Relaxed structures from a DFT study of interstitial C near the interface of SiO2 on the polar faces of 4H-SiC

They can include metastable forms and reference structures, such as a clean host or a free molecule. Learned potentials proposed many of the starting structures, and made any amorphous part.

A periodic cell (C92H8O63Si120, charge +1, net moment 1 μB), relaxed in r2SCAN:
283
Lattice="11.0972 0 0 -0.4268 11.089 0 -0.8096 0.6209 25.9901" pbc="T T T"
C 4.993 1.652 0.646
C 4.06 4.623 0.572
C 6.364 6.847 0.59
C 3.245 7.591 0.57
C 8.023 1.049 0.75
C 0.957 5.32 0.731
C 8.359 9.095 0.706
C 2.397 10.565 0.735
C 10.94 0.164 0.768
C 1.942 2.398 0.765
C 10.042 3.084 0.794
C 7.082 3.885 0.76
C 0.236 8.312 0.777
C 5.376 9.826 0.76
C 9.162 6.071 0.883
Si 2.77 5.852 1.18
Si 4.978 8.074 1.221
Si 3.674 2.892 1.282
Si 5.792 5.128 1.254
Si 1.97 8.822 1.314
Si 7.087 10.348 1.299
Si 1.542 0.676 1.387
Si 6.646 2.176 1.359
Si 0.643 3.584 1.386
Si 8.764 4.305 1.448
Si -0.193 6.616 1.414
Si 10.064 9.553 1.38
Si 4.102 11.048 1.355
Si 9.692 1.386 1.509
Si 7.933 7.406 1.451
C 2.769 5.85 3.118
C 4.94 8.061 3.142
C 6.64 2.16 3.239
C 3.663 2.897 3.186
C 5.773 5.127 3.162
C 1.952 8.806 3.204
C 7.077 10.325 3.204
C 4.085 11.041 3.232
C 1.526 0.678 3.261
C 9.648 1.401 3.337
C 0.656 3.621 3.259
C 8.765 4.359 3.292
C -0.215 6.59 3.267
C 7.919 7.353 3.281
C 10.053 9.543 3.257
Si 5.353 3.398 3.845
Si 2.377 4.13 3.832
Si 4.484 6.35 3.799
Si 1.523 7.082 3.842
Si 3.659 9.301 3.834
Si 6.211 0.439 3.873
Si 3.235 1.178 3.874
Si 0.258 1.903 3.929
Si 8.337 2.633 3.915
Si 10.48 4.854 3.9
Si 7.469 5.607 3.87
Si 9.629 7.835 3.913
Si 6.617 8.591 3.851
Si 0.673 10.038 3.881
Si 8.772 10.765 3.911
C 5.348 3.392 5.742
C 2.373 4.13 5.735
C 4.483 6.35 5.709
C 1.516 7.079 5.735
C 6.614 8.576 5.74
C 3.644 9.302 5.737
C 6.202 0.426 5.758
C 3.221 1.175 5.767
C 0.236 1.904 5.797
C 8.329 2.636 5.783
C 10.473 4.859 5.772
C 7.469 5.606 5.75
C 9.617 7.82 5.781
C 0.659 10.036 5.771
C 8.758 10.762 5.785
Si 1.516 0.674 6.414
Si 9.612 1.401 6.402
Si 6.615 2.145 6.392
Si 3.645 2.898 6.394
Si 0.67 3.635 6.393
Si 8.756 4.369 6.386
Si 5.755 5.121 6.368
Si 2.79 5.851 6.381
Si -0.187 6.586 6.385
Si 7.892 7.338 6.375
Si 4.911 8.07 6.375
Si 1.941 8.802 6.387
Si 10.046 9.543 6.413
Si 7.045 10.287 6.408
Si 4.069 11.026 6.396
C 5.746 5.119 8.248
C 7.884 7.34 8.245
C 1.502 0.675 8.297
C 9.6 1.398 8.268
C 6.602 2.133 8.268
C 3.636 2.892 8.289
C 0.666 3.634 8.266
C 8.752 4.365 8.256
C 2.781 5.848 8.278
C -0.19 6.588 8.254
C 4.907 8.067 8.267
C 1.931 8.801 8.277
C 10.036 9.543 8.29
C 7.037 10.286 8.293
C 4.057 11.022 8.289
Si 9.182 6.121 8.842
Si 7.894 0.924 8.93
Si 1.931 2.406 8.936
Si 10.059 3.113 8.866
Si 7.011 3.865 8.852
Si 4.053 4.615 8.929
Si 1.074 5.353 8.923
Si 6.184 6.837 8.901
Si 3.208 7.57 8.926
Si 0.22 8.307 8.913
Si 8.318 9.053 8.917
Si 5.329 9.787 8.932
Si 2.352 10.526 8.924
Si -0.642 11.273 8.924
Si 4.902 1.656 8.951
C 10.062 3.1 10.724
C 6.995 3.852 10.701
C 9.174 6.123 10.688
C 7.889 0.926 10.838
C 1.919 2.413 10.839
C 4.049 4.613 10.835
C 1.063 5.347 10.83
C 6.178 6.833 10.796
C 3.204 7.569 10.831
C 0.206 8.299 10.801
C 8.308 9.049 10.809
C 5.321 9.785 10.834
C 2.336 10.525 10.808
C -0.656 11.278 10.811
C 4.89 1.652 10.878
Si 8.742 4.358 11.123
Si 1.483 0.678 11.424
Si 5.781 5.096 11.41
Si -0.246 6.565 11.416
Si 7.893 7.302 11.407
Si 1.907 8.802 11.435
Si 10.024 9.546 11.415
Si 9.597 1.429 11.471
Si 6.615 2.165 11.471
Si 3.61 2.904 11.517
Si 0.614 3.625 11.472
Si 2.773 5.845 11.473
Si 4.911 8.061 11.479
Si 7.029 10.282 11.457
Si 4.028 10.998 11.489
C 8.74 4.339 12.846
C 1.479 0.678 13.28
C 5.817 5.081 13.292
C -0.282 6.536 13.317
C 7.904 7.272 13.302
C 1.881 8.796 13.309
C 10.019 9.56 13.283
C 7.021 10.28 13.345
C 9.586 1.453 13.446
C 6.621 2.172 13.408
C 0.566 3.626 13.422
C 2.782 5.857 13.38
C 4.92 8.052 13.421
C 4.014 10.976 13.403
C 3.583 2.921 13.481
Si 7.639 5.439 13.822
Si 8.357 2.879 13.906
Si 10.198 4.794 13.872
Si 4.55 6.296 13.945
Si 1.422 7.074 13.917
Si 9.598 7.817 13.871
Si 0.62 10.046 13.903
Si 8.729 10.779 13.95
Si 6.156 0.419 13.979
Si 3.164 1.145 13.978
Si 0.227 1.875 14.007
Si 5.347 3.41 13.983
Si 6.661 8.525 13.979
Si 2.24 4.195 14.071
Si 3.557 9.212 14.051
C 8.723 4.409 15.171
H 1.262 7.153 15.364
O 9.533 7.953 15.503
O 0.668 10.213 15.55
O 5.97 0.385 15.59
O 2.955 1.023 15.611
O 5.498 3.616 15.617
O 4.759 6.152 15.578
O 6.978 8.563 15.613
O 8.727 10.522 15.583
O 0.428 1.664 15.669
O 1.953 4.477 15.689
O 3.329 8.919 15.669
Si 8.474 9.011 16.148
Si 1.525 0.547 16.238
H 8.704 4.452 16.256
Si 5.143 4.897 16.541
Si 6.132 0.723 17.146
H 10.358 1.757 17.063
Si 2.36 5.112 17.137
O 2.416 6.728 17.128
Si 3.055 8.225 17.127
O 7.368 1.756 17.244
O 3.837 4.526 17.424
O 6.208 5.28 17.688
O 8.713 8.955 17.721
O 4.812 1.445 17.772
O 4.497 8.16 17.843
O 1.203 11.507 17.842
O 9.945 1.517 17.905
O 5.998 10.398 17.894
O 2.057 9.097 18.058
Si 8.517 2.103 18.319
O 1.476 4.585 18.395
O 8.59 3.721 18.493
O 8.847 6.43 18.621
Si 5.527 9.062 18.684
Si 8.339 7.944 18.921
Si 1.444 10.309 18.935
O 6.738 8.071 19.085
Si 4.485 2.199 19.174
O 2.922 2.583 19.341
Si 5.786 5.03 19.273
O 5.414 3.47 19.444
Si 8.581 5.043 19.425
O 0.025 9.977 19.623
O 8.06 1.34 19.679
Si 1.783 3.658 19.705
H 4.725 5.915 19.747
O 4.824 9.547 20.049
O 7.14 5.234 20.14
O 0.4 2.931 20.156
O 2.451 10.639 20.186
O 4.906 1.149 20.322
O 9.06 8.462 20.26
O 9.685 4.818 20.576
Si 3.994 10.753 20.707
Si 10.05 9.625 20.77
O 2.248 4.533 21.031
Si 8.561 1.051 21.177
Si -0.705 3.507 21.206
O 9.171 10.898 21.234
O 9.347 2.383 21.659
O 0.908 6.573 21.925
O 7.272 0.804 22.128
O -0.269 8.997 22.056
Si 1.374 5.06 22.298
O 4.404 10.693 22.286
O 0.094 4.086 22.492
Si 0.06 7.625 22.804
Si 5.57 11.529 23.055
O 9.746 6.896 23.264
O 5.315 1.699 23.788
O 1.991 5.06 23.801
O 5.594 6.482 23.831
C 4.223 6.575 23.968
O 3.734 7.845 23.954
O 8.706 4.465 24.09
O 0.977 7.941 24.112
O 7.203 8.482 24.141
O 2.769 1.576 24.343
O 4.224 3.849 24.305
O 2.472 10.04 24.326
O 6.13 10.695 24.328
O 8.77 10.667 24.306
O 0.122 11.311 24.322
O 9.934 2.199 24.355
Si 9.404 5.885 24.453
Si 4.175 2.298 24.741
Si 3.35 5.144 24.672
Si 2.385 8.47 24.702
Si 7.444 9.928 24.836
Si 10.216 0.697 24.897
Si 6.457 7.301 24.928
Si 1.634 11.312 24.879
Si 8.83 3.147 25.064
O 7.537 2.103 25.333
O -0.336 5.844 25.328
O 8.068 6.565 25.356
H 1.069 3.025 25.658
H 6.314 4.438 25.656
H -0.605 8.908 25.671
H 4.556 10.496 25.659

A periodic cell (C92H8O63Si120, charge +2), relaxed in HSE06:
283
Lattice="11.0972 0 0 -0.4268 11.089 0 -0.8096 0.6209 25.9901" pbc="T T T"
C 4.054 4.633 0.567
C 6.369 6.85 0.618
C 3.236 7.587 0.598
C 4.999 1.652 0.651
C 0.951 5.317 0.743
C 8.356 9.09 0.707
C 2.4 10.561 0.75
C 10.94 0.162 0.782
C 8.029 1.05 0.756
C 1.945 2.397 0.776
C 10.045 3.081 0.814
C 7.084 3.883 0.77
C 0.237 8.309 0.793
C 5.379 9.827 0.767
C 9.16 6.069 0.892
Si 2.753 5.849 1.214
Si 3.676 2.879 1.298
Si 5.804 5.122 1.281
Si 4.981 8.086 1.255
Si 1.959 8.83 1.349
Si 7.092 10.352 1.316
Si 1.541 0.674 1.406
Si 6.653 2.172 1.38
Si 0.643 3.58 1.411
Si -0.194 6.615 1.437
Si 10.064 9.552 1.396
Si 4.106 11.048 1.372
Si 9.693 1.382 1.532
Si 8.767 4.3 1.469
Si 7.943 7.413 1.486
C 2.77 5.848 3.128
C 6.641 2.158 3.249
C 3.666 2.899 3.189
C 5.772 5.127 3.17
C 4.939 8.06 3.155
C 1.953 8.805 3.221
C 7.079 10.324 3.211
C 4.087 11.04 3.24
C 1.528 0.677 3.271
C 0.658 3.619 3.272
C 8.765 4.358 3.304
C -0.215 6.588 3.281
C 7.92 7.353 3.302
C 10.052 9.541 3.266
C 9.65 1.399 3.352
Si 2.377 4.127 3.848
Si 4.484 6.349 3.816
Si 6.213 0.438 3.887
Si 3.236 1.176 3.886
Si 0.259 1.901 3.944
Si 8.339 2.631 3.93
Si 5.355 3.394 3.86
Si 10.48 4.852 3.917
Si 7.472 5.605 3.886
Si 1.521 7.08 3.86
Si 9.632 7.835 3.933
Si 6.619 8.595 3.868
Si 3.659 9.304 3.852
Si 0.671 10.038 3.897
Si 8.773 10.763 3.926
C 5.349 3.391 5.745
C 2.376 4.129 5.739
C 4.484 6.35 5.713
C 1.518 7.077 5.741
C 6.613 8.575 5.746
C 3.645 9.302 5.743
C 6.203 0.424 5.762
C 3.223 1.175 5.77
C 0.237 1.902 5.804
C 8.33 2.634 5.79
C 10.475 4.857 5.779
C 7.47 5.604 5.756
C 9.619 7.819 5.79
C 0.659 10.034 5.777
C 8.758 10.759 5.791
Si 1.518 0.673 6.422
Si 9.613 1.399 6.409
Si 6.616 2.143 6.399
Si 3.647 2.897 6.403
Si 0.672 3.633 6.4
Si 8.757 4.366 6.394
Si 5.756 5.119 6.376
Si 2.792 5.849 6.39
Si -0.186 6.584 6.394
Si 7.892 7.338 6.382
Si 4.912 8.069 6.385
Si 1.942 8.801 6.396
Si 10.047 9.541 6.423
Si 7.046 10.286 6.418
Si 4.071 11.025 6.404
C 5.747 5.118 8.246
C 7.884 7.339 8.244
C 1.504 0.673 8.298
C 9.601 1.395 8.267
C 6.602 2.13 8.267
C 3.638 2.889 8.289
C 0.669 3.632 8.265
C 8.753 4.363 8.257
C 2.783 5.846 8.278
C -0.187 6.586 8.254
C 4.908 8.066 8.267
C 1.933 8.799 8.276
C 10.037 9.541 8.292
C 7.038 10.284 8.295
C 4.058 11.021 8.289
Si 7.011 3.862 8.849
Si 9.184 6.12 8.839
Si 7.896 0.923 8.932
Si 1.933 2.404 8.937
Si 10.062 3.11 8.864
Si 4.054 4.612 8.93
Si 1.075 5.35 8.924
Si 6.185 6.835 8.902
Si 3.21 7.568 8.927
Si 0.222 8.305 8.914
Si 8.319 9.051 8.919
Si 5.33 9.785 8.934
Si 2.354 10.524 8.925
Si -0.641 11.271 8.925
Si 4.904 1.653 8.954
C 10.066 3.095 10.715
C 6.994 3.848 10.692
C 9.176 6.122 10.679
C 7.891 0.924 10.832
C 1.921 2.41 10.833
C 4.051 4.61 10.828
C 1.066 5.343 10.823
C 6.179 6.83 10.79
C 3.206 7.567 10.824
C 0.208 8.296 10.795
C 8.309 9.046 10.803
C 5.322 9.783 10.829
C 2.339 10.523 10.803
C -0.655 11.276 10.806
C 4.892 1.649 10.873
Si 8.744 4.355 11.103
Si 1.485 0.675 11.416
Si 5.783 5.093 11.401
Si -0.245 6.561 11.408
Si 7.895 7.299 11.399
Si 1.91 8.799 11.427
Si 10.026 9.543 11.405
Si 9.599 1.427 11.466
Si 6.616 2.163 11.465
Si 3.612 2.901 11.511
Si 0.616 3.622 11.465
Si 2.776 5.842 11.463
Si 4.912 8.059 11.474
Si 7.031 10.28 11.45
Si 4.03 10.995 11.485
C 8.743 4.334 12.823
C 1.48 0.675 13.268
C 5.822 5.078 13.279
C -0.28 6.529 13.303
C 7.907 7.266 13.288
C 1.883 8.792 13.297
C 10.021 9.555 13.269
C 7.021 10.277 13.334
C 9.586 1.45 13.433
C 6.623 2.171 13.396
C 0.566 3.622 13.408
C 2.786 5.854 13.362
C 4.922 8.049 13.409
C 4.015 10.972 13.397
C 3.584 2.919 13.466
Si 7.644 5.433 13.8
Si 8.36 2.878 13.883
Si 10.198 4.789 13.85
Si 4.553 6.292 13.928
Si 1.425 7.069 13.9
Si 9.6 7.812 13.854
Si 0.622 10.042 13.887
Si 8.731 10.773 13.934
Si 6.159 0.418 13.969
Si 3.163 1.143 13.966
Si 0.227 1.87 13.993
Si 5.349 3.41 13.967
Si 2.243 4.193 14.048
Si 6.666 8.521 13.962
Si 3.558 9.207 14.04
C 8.726 4.404 15.138
H 1.267 7.142 15.347
O 9.538 7.944 15.484
O 0.67 10.21 15.53
O 5.978 0.396 15.58
O 2.948 1.024 15.595
O 5.495 3.618 15.599
O 4.758 6.148 15.56
O 6.985 8.557 15.592
O 8.731 10.511 15.564
O 0.422 1.655 15.653
O 1.958 4.48 15.662
O 3.329 8.913 15.657
Si 8.478 9.001 16.123
Si 1.522 0.541 16.215
H 8.711 4.448 16.222
Si 5.138 4.895 16.521
H 10.356 1.757 17.042
Si 6.132 0.729 17.135
Si 2.359 5.117 17.104
O 2.413 6.73 17.11
Si 3.048 8.226 17.113
O 7.374 1.75 17.245
O 3.833 4.534 17.407
O 6.197 5.27 17.675
O 8.708 8.941 17.698
O 4.82 1.459 17.766
O 1.198 11.493 17.821
O 9.953 1.55 17.896
O 4.479 8.176 17.85
O 5.98 10.408 17.891
O 2.039 9.084 18.045
Si 8.522 2.117 18.307
O 1.465 4.583 18.352
O 8.579 3.734 18.482
O 8.838 6.434 18.634
Si 5.52 9.072 18.678
Si 8.331 7.949 18.905
Si 1.442 10.302 18.914
O 6.733 8.085 19.077
Si 4.473 2.207 19.161
O 2.907 2.581 19.322
Si 5.767 5.034 19.253
Si 8.559 5.045 19.421
O 5.382 3.484 19.455
O 0.033 9.982 19.631
O 8.08 1.368 19.679
Si 1.774 3.663 19.656
H 4.716 5.931 19.73
O 0.396 2.952 20.141
O 7.116 5.234 20.131
O 4.837 9.555 20.057
O 9.054 8.476 20.242
O 2.455 10.626 20.165
O 4.886 1.159 20.316
O 9.65 4.806 20.586
Si 3.991 10.76 20.689
Si 10.04 9.634 20.753
O 2.245 4.565 20.971
Si 8.57 1.061 21.168
Si -0.708 3.507 21.193
O 9.164 10.899 21.23
O 9.373 2.373 21.677
O 0.877 6.592 21.872
O 7.277 0.818 22.119
O -0.301 9.001 22.06
Si 1.362 5.083 22.217
O 4.4 10.708 22.278
O 0.11 4.1 22.471
Si 0.034 7.623 22.771
Si 5.575 11.541 23.033
O 9.748 6.885 23.283
O 2.045 5.147 23.7
O 5.329 1.709 23.789
O 5.532 6.467 23.962
O 8.705 4.466 24.128
C 4.253 6.617 24.132
O 3.771 7.783 24.076
O 0.99 7.901 24.075
O 7.173 8.486 24.135
O 4.191 3.834 24.297
O 2.461 10.013 24.343
O 6.128 10.7 24.311
O 8.774 10.662 24.323
O 0.124 11.308 24.342
O 2.787 1.548 24.352
O 9.937 2.197 24.377
Si 9.421 5.874 24.471
Si 4.186 2.275 24.749
Si 3.289 5.08 24.698
Si 2.301 8.477 24.768
Si 7.436 9.942 24.836
Si 10.216 0.695 24.914
Si 1.631 11.306 24.898
Si 6.514 7.333 25.006
Si 8.834 3.138 25.093
O 7.543 2.1 25.363
O -0.328 5.848 25.353
O 8.073 6.578 25.378
H 1.06 3.013 25.671
H 6.32 4.427 25.668
H -0.608 8.911 25.688
H 4.568 10.495 25.667

A periodic cell (C92H8O63Si120, charge +2), relaxed in HSE06:
283
Lattice="11.0972 0 0 -0.4268 11.089 0 -0.8096 0.6209 25.9901" pbc="T T T"
C 4.095 4.631 0.526
C 3.206 7.557 0.547
C 4.959 1.62 0.642
C 0.912 5.282 0.701
C 6.294 6.803 0.719
C 8.299 9.022 0.709
C 2.349 10.54 0.737
C 10.881 0.11 0.772
C 7.977 1.01 0.761
C 1.91 2.373 0.752
C 10.006 3.033 0.795
C 7.044 3.849 0.802
C 0.187 8.276 0.794
C 5.333 9.791 0.751
C 9.106 6.02 0.865
Si 2.737 5.803 1.154
Si 3.651 2.873 1.252
Si 4.939 8.051 1.259
Si 1.905 8.81 1.337
Si 7.049 10.308 1.304
Si 1.487 0.651 1.389
Si 6.61 2.136 1.39
Si 0.604 3.549 1.385
Si 5.767 5.088 1.353
Si -0.241 6.572 1.413
Si 10.006 9.505 1.397
Si 4.064 11.02 1.359
Si 9.647 1.341 1.524
Si 8.736 4.261 1.469
Si 7.899 7.357 1.485
C 2.743 5.82 3.091
C 3.637 2.88 3.161
C 5.743 5.09 3.216
C 4.896 8.036 3.155
C 1.922 8.777 3.205
C 7.044 10.291 3.203
C 4.052 11.013 3.228
C 1.489 0.652 3.255
C 9.615 1.369 3.345
C 6.604 2.127 3.256
C 0.626 3.593 3.252
C 8.737 4.325 3.305
C -0.249 6.555 3.262
C 7.892 7.317 3.305
C 10.014 9.51 3.264
Si 2.348 4.102 3.823
Si 4.449 6.323 3.816
Si 1.49 7.048 3.836
Si 3.626 9.28 3.847
Si 6.18 0.406 3.882
Si 3.202 1.157 3.865
Si 0.225 1.877 3.932
Si 8.306 2.601 3.929
Si 5.32 3.362 3.869
Si 10.452 4.824 3.908
Si 7.449 5.575 3.898
Si 9.6 7.802 3.927
Si 6.589 8.562 3.862
Si 0.635 10.013 3.883
Si 8.738 10.734 3.921
C 2.352 4.11 5.723
C 4.456 6.331 5.711
C 1.495 7.056 5.723
C 6.588 8.553 5.742
C 3.618 9.284 5.736
C 6.178 0.401 5.758
C 3.197 1.157 5.754
C 0.213 1.883 5.794
C 8.305 2.612 5.788
C 5.322 3.366 5.75
C 10.453 4.836 5.771
C 7.449 5.582 5.764
C 9.598 7.796 5.786
C 0.635 10.015 5.766
C 8.732 10.738 5.787
Si 1.494 0.655 6.411
Si 9.59 1.379 6.404
Si 6.592 2.121 6.397
Si 3.621 2.878 6.396
Si 0.651 3.615 6.39
Si 8.737 4.345 6.392
Si 5.732 5.099 6.372
Si 2.767 5.83 6.381
Si -0.206 6.564 6.384
Si 7.871 7.318 6.379
Si 4.887 8.052 6.379
Si 1.917 8.781 6.386
Si 10.024 9.521 6.415
Si 7.021 10.265 6.413
Si 4.045 11.008 6.396
C 5.729 5.105 8.243
C -0.202 6.573 8.247
C 7.868 7.327 8.241
C 1.488 0.661 8.29
C 9.586 1.382 8.263
C 6.586 2.117 8.265
C 3.619 2.876 8.283
C 0.654 3.619 8.257
C 8.739 4.349 8.254
C 2.765 5.833 8.271
C 4.891 8.055 8.262
C 1.916 8.786 8.269
C 10.022 9.529 8.286
C 7.021 10.272 8.29
C 4.041 11.009 8.282
Si 6.997 3.851 8.843
Si 9.171 6.109 8.833
Si 7.882 0.911 8.927
Si 4.887 1.643 8.948
Si 1.917 2.392 8.932
Si 10.049 3.098 8.859
Si 4.038 4.6 8.924
Si 1.061 5.337 8.918
Si 6.169 6.825 8.897
Si 3.194 7.556 8.921
Si 0.207 8.293 8.907
Si 8.305 9.041 8.914
Si 5.314 9.775 8.929
Si 2.339 10.513 8.919
Si -0.654 11.259 8.918
C 10.06 3.091 10.711
C 6.988 3.846 10.686
C 9.169 6.119 10.673
C 7.884 0.92 10.827
C 1.914 2.405 10.831
C 4.042 4.605 10.823
C 1.058 5.338 10.819
C 6.17 6.827 10.785
C 3.197 7.562 10.819
C 0.201 8.291 10.789
C 8.301 9.043 10.8
C 5.313 9.78 10.825
C 2.333 10.519 10.802
C -0.661 11.272 10.8
C 4.884 1.646 10.868
Si 8.738 4.352 11.096
Si 1.478 0.672 11.414
Si 5.776 5.09 11.394
Si -0.251 6.558 11.402
Si 7.887 7.297 11.393
Si 1.902 8.795 11.423
Si 10.02 9.54 11.399
Si 7.024 10.279 11.445
Si 9.593 1.424 11.459
Si 6.61 2.163 11.456
Si 3.606 2.898 11.507
Si 0.61 3.619 11.465
Si 2.769 5.839 11.46
Si 4.905 8.057 11.468
Si 4.026 10.995 11.485
C 8.744 4.339 12.817
C 1.48 0.678 13.268
C 5.821 5.083 13.27
C -0.281 6.531 13.298
C 7.904 7.269 13.284
C 1.881 8.795 13.294
C 10.021 9.558 13.264
C 7.021 10.284 13.331
C 9.587 1.455 13.425
C 6.624 2.181 13.381
C 0.569 3.627 13.415
C 2.788 5.858 13.362
C 4.922 8.056 13.405
C 4.023 10.981 13.404
C 3.586 2.922 13.466
Si 10.197 4.793 13.847
Si 7.642 5.437 13.793
Si 9.6 7.814 13.845
Si 8.36 2.882 13.874
Si 4.559 6.3 13.923
Si 1.425 7.071 13.897
Si 0.621 10.046 13.888
Si 8.733 10.779 13.923
Si 6.17 0.437 13.97
Si 3.165 1.148 13.966
Si 0.227 1.874 13.994
Si 5.353 3.417 13.964
Si 6.666 8.528 13.96
Si 3.558 9.217 14.032
Si 2.251 4.197 14.052
C 8.724 4.407 15.132
H 1.265 7.141 15.345
O 9.542 7.95 15.474
O 0.674 10.216 15.533
O 6.047 0.481 15.587
O 2.954 1.032 15.597
O 5.513 3.635 15.595
O 4.794 6.168 15.553
O 6.994 8.572 15.59
O 8.74 10.527 15.553
O 0.423 1.659 15.655
O 2.001 4.488 15.674
O 3.325 8.951 15.651
Si 8.492 9.017 16.111
Si 1.527 0.55 16.215
H 8.707 4.451 16.217
Si 5.189 4.922 16.518
Si 6.206 0.802 17.145
H 10.394 1.767 17.089
Si 2.411 5.152 17.101
O 2.45 6.765 17.095
Si 3.065 8.266 17.108
O 7.438 1.831 17.321
O 3.889 4.584 17.42
O 6.279 5.296 17.651
O 8.754 8.977 17.68
O 4.88 1.517 17.773
O 4.509 8.238 17.817
O 1.213 11.513 17.824
O 6.056 10.46 17.87
O 10.01 1.586 17.957
O 2.058 9.106 18.064
Si 8.6 2.206 18.372
O 1.526 4.64 18.365
O 8.732 3.823 18.534
Si 5.573 9.116 18.63
O 8.967 6.521 18.722
Si 8.371 8.018 18.907
Si 1.477 10.339 18.928
O 6.763 8.094 19.014
Si 4.563 2.28 19.167
Si 5.889 5.085 19.243
O 3.01 2.687 19.369
O 5.503 3.535 19.451
Si 8.702 5.119 19.496
Si 1.888 3.783 19.695
H 4.837 5.982 19.715
O 0.089 10.026 19.695
O 8.152 1.521 19.773
O 4.9 9.609 20.01
O 7.227 5.289 20.141
O 2.525 10.683 20.147
O 0.543 3.066 20.247
O 8.995 8.649 20.245
O 4.969 1.22 20.314
Si 4.068 10.818 20.649
O 9.784 4.905 20.687
Si 10.042 9.736 20.781
O 2.377 4.764 20.95
Si 8.665 1.215 21.255
Si -0.531 3.635 21.318
O 9.246 11.041 21.288
O 9.519 2.504 21.755
O 0.903 6.719 21.947
O -0.393 9.028 22.096
O 7.36 0.956 22.202
O 4.492 10.725 22.231
Si 1.585 5.275 22.261
O 3.873 7.916 22.272
O 0.371 4.231 22.574
Si -0.104 7.641 22.801
Si 5.633 11.565 23.038
C 3.344 7.989 23.245
O 9.636 6.841 23.261
O 2.538 5.602 23.584
O 5.286 1.641 23.823
O 8.672 4.399 24.101
O 4.162 3.763 24.245
O 0.743 7.97 24.173
O 6.809 8.31 24.192
O 2.716 1.554 24.341
O 9.793 2.063 24.347
O 5.063 6.184 24.299
O 2.366 10.038 24.314
O 6.148 10.658 24.276
O 0.043 11.277 24.332
O 8.734 10.436 24.351
Si 9.316 5.839 24.475
Si 4.137 2.239 24.748
Si 3.714 5.22 24.663
Si 2.099 8.528 24.769
Si 7.34 9.754 24.835
Si 1.542 11.334 24.894
Si 9.678 11.661 24.904
Si 6.174 7.106 25.044
Si 8.767 3.077 25.079
O -0.395 5.807 25.316
O 7.452 2.079 25.371
O 7.966 6.504 25.373
H 1.021 2.995 25.647
H 6.273 4.391 25.701
H -0.676 8.89 25.692
H 4.525 10.463 25.651
